Relaxed structures from a DFT study of the gas-phase oxidative addition RhCl(PF3)2 + NH3 → RhH(NH2)Cl(PF3)2

They can include metastable forms and fragments. Learned potentials proposed many of the starting structures.

A free molecule (1 Cl, 6 F, 3 H, 1 N, 2 P and 1 Rh atoms, singlet), relaxed in ωB97X-D3(BJ):
14
pbc="F F F"
Rh -0.306 0.474 -0.117
Cl -1.972 1.431 -1.444
F 2.003 0.503 2.094
P 1.208 -0.416 1.131
F 0.782 -1.52 2.134
F 2.389 -1.147 0.442
F -0.676 -1.145 -2.908
P -0.78 -1.27 -1.371
F 0.058 -2.575 -1.182
F -2.198 -1.871 -1.241
H 0.754 0.594 -1.199
N -0.463 1.951 1.109
H -1.015 2.726 0.763
H 0.215 2.266 1.788

The reactants' complex (1 Cl, 6 F, 3 H, 1 N, 2 P and 1 Rh atoms, singlet), relaxed in ωB97X-D3(BJ):
14
pbc="F F F"
Rh -0.014 0.305 -0.381
Cl -0.132 2.02 -1.953
F 1.206 -1.268 2.136
P 0.088 -1.255 1.045
F -1.119 -1.548 1.992
F 0.297 -2.714 0.499
F -1.614 2.657 1.024
P -0.312 1.817 1.09
F 0.725 2.969 1.175
F -0.36 1.441 2.608
N 0.273 -0.976 -2.079
H -0.415 -1.715 -2.179
H 1.195 -1.401 -2.115
H 0.183 -0.331 -2.862
